Relaxed crystal structures

CaCu3Mn2Ru2O12 (C2/m), relaxed in r2SCAN:
{"group": "C2/m", "cell": {"a": 10.315, "b": 7.365, "c": 7.296, "beta": 134.97}, "sites": [["Ca", "2a", 0, 0, 0], ["Cu", "2b", 0, 0.5, 0], ["Cu", "2c", 0, 0, 0.5], ["Cu", "2d", 0, 0.5, 0.5], ["Mn", "4f", 0.25, 0.25, 0.5], ["Ru", "4e", 0.25, 0.25, 0], ["O", "4i", 0.1784, 0, 0.4845], ["O", "4i", 0.1763, 0, 0.8711], ["O", "8j", -0.0066, 0.303, 0.8158], ["O", "8j", 0.1954, 0.3239, 0.6926]]}

BiCu3Mn4O12 (Im-3), relaxed in r2SCAN:
{"group": "Im-3", "cell": {"a": 7.277}, "sites": [["Bi", "2a", 0, 0, 0], ["Cu", "6b", 0, 0.5, 0.5], ["Mn", "8c", 0.25, 0.25, 0.25], ["O", "24g", 0, 0.1809, 0.3021]]}

BaSr2Mn2Si4O14 (C2), relaxed in r2SCAN:
{"group": "C2", "cell": {"a": 14.658, "b": 7.784, "c": 5.16, "beta": 93.4}, "sites": [["Ba", "2a", 0, 0.0027, 0], ["Sr", "4c", 0.2037, 0.3248, 0.9812], ["Mn", "2a", 0, 0.5291, 0], ["Mn", "2b", 0, 0.3365, 0.5], ["Si", "4c", 0.1308, 0.6528, 0.4617], ["Si", "4c", 0.1741, 0.0302, 0.5141], ["O", "4c", 0.0594, 0.3535, 0.1935], ["O", "4c", 0.0619, 0.7045, 0.22], ["O", "4c", 0.0964, 0.1461, 0.6343], ["O", "4c", 0.0991, 0.5135, 0.6686], ["O", "4c", 0.1622, 0.8304, 0.6234], ["O", "4c", 0.1839, 0.0347, 0.2085], ["O", "4c", 0.2272, 0.5885, 0.3297]]}

LiCoMnO4 (Imma), relaxed in r2SCAN:
{"group": "Imma", "cell": {"a": 5.687, "b": 5.685, "c": 7.972}, "sites": [["Li", "4e", 0, 0.25, 0.6273], ["Co", "4c", 0.25, 0.25, 0.25], ["Mn", "4a", 0, 0, 0], ["O", "8h", 0, 0.0274, 0.2362], ["O", "8i", 0.2231, 0.25, 0.0105]]}

LiCoMnO4 (P4122), relaxed in r2SCAN:
{"group": "P4_122", "cell": {"a": 5.661, "c": 8.042}, "sites": [["Li", "4c", 0.2461, 0.2461, 0.375], ["Co", "4a", 0, 0.2513, 0], ["Mn", "4b", 0.5, 0.2466, 0], ["O", "8d", -0.0278, 0.2507, 0.2364], ["O", "8d", 0.5231, 0.2517, 0.236]]}

Ca2HoBiMn4O12 (Pm), relaxed in r2SCAN:
{"group": "Pm", "cell": {"a": 5.306, "b": 7.528, "c": 5.436, "beta": 90.08}, "sites": [["Ca", "1a", 0, 0, 0], ["Ca", "1b", 0.4993, 0.5, 0.4064], ["Ho", "1a", 0.5224, 0, 0.5097], ["Bi", "1b", 0.0206, 0.5, 0.9038], ["Mn", "2c", 0.0099, 0.2471, 0.4492], ["Mn", "2c", 0.5103, 0.2466, 0.9544], ["O", "1a", 0.1036, 0, 0.4316], ["O", "1a", 0.4314, 0, 0.9239], ["O", "1b", 0.5886, 0.5, 0.9726], ["O", "1b", 0.9343, 0.5, 0.4665], ["O", "2c", 0.2151, 0.2878, 0.1581], ["O", "2c", 0.3039, 0.2851, 0.6577], ["O", "2c", 0.712, 0.2009, 0.2483], ["O", "2c", 0.7953, 0.2024, 0.7355]]}

Li3Mn2(P2O7)2 (P1), relaxed in r2SCAN:
{"group": "P1", "cell": {"a": 4.991, "b": 6.922, "c": 8.182, "alpha": 89.55, "beta": 88.73, "gamma": 71.57}, "sites": [["Li", "1a", 0, 0, 0], ["Li", "1a", 0.1145, 0.57, 0.6921], ["Li", "1a", 0.6594, 0.3225, 0.4903], ["Mn", "1a", 0.0605, 0.9295, 0.3466], ["Mn", "1a", 0.6309, 0.3884, 0.8652], ["P", "1a", 0.0444, 0.5805, 0.0739], ["P", "1a", 0.2291, 0.1359, 0.6631], ["P", "1a", 0.4293, 0.1837, 0.1786], ["P", "1a", 0.6415, 0.7434, 0.5542], ["O", "1a", 0.0343, 0.1549, 0.81], ["O", "1a", 0.0706, 0.1392, 0.5039], ["O", "1a", 0.2098, 0.5899, 0.9157], ["O", "1a", 0.2166, 0.064, 0.1782], ["O", "1a", 0.247, 0.4202, 0.1967], ["O", "1a", 0.3805, 0.2961, 0.6583], ["O", "1a", 0.467, 0.7335, 0.4108], ["O", "1a", 0.4639, 0.9174, 0.6792], ["O", "1a", 0.5862, 0.1563, 0.0153], ["O", "1a", 0.618, 0.1419, 0.3248], ["O", "1a", 0.7224, 0.5482, 0.657], ["O", "1a", 0.7858, 0.5207, 0.0461], ["O", "1a", 0.9234, 0.7826, 0.5183], ["O", "1a", 0.9776, 0.7832, 0.1648]]}

Ca3BiMn4O12 (Pm), relaxed in r2SCAN:
{"group": "Pm", "cell": {"a": 5.309, "b": 7.505, "c": 5.364, "beta": 90.06}, "sites": [["Ca", "1a", 0.002, 0, 0.992], ["Ca", "1b", 0.5007, 0.5, 0.4115], ["Ca", "1a", 0.5172, 0, 0.4913], ["Bi", "1b", 0.0174, 0.5, 0.9057], ["Mn", "2c", 0.0077, 0.2458, 0.4496], ["Mn", "2c", 0.5109, 0.2458, 0.953], ["O", "1a", 0.0832, 0, 0.438], ["O", "1a", 0.4369, 0, 0.9334], ["O", "1b", 0.5788, 0.5, 0.9676], ["O", "1b", 0.9377, 0.5, 0.4674], ["O", "2c", 0.2227, 0.2846, 0.1666], ["O", "2c", 0.2939, 0.2898, 0.6682], ["O", "2c", 0.7212, 0.2112, 0.2395], ["O", "2c", 0.7983, 0.2137, 0.7406]]}
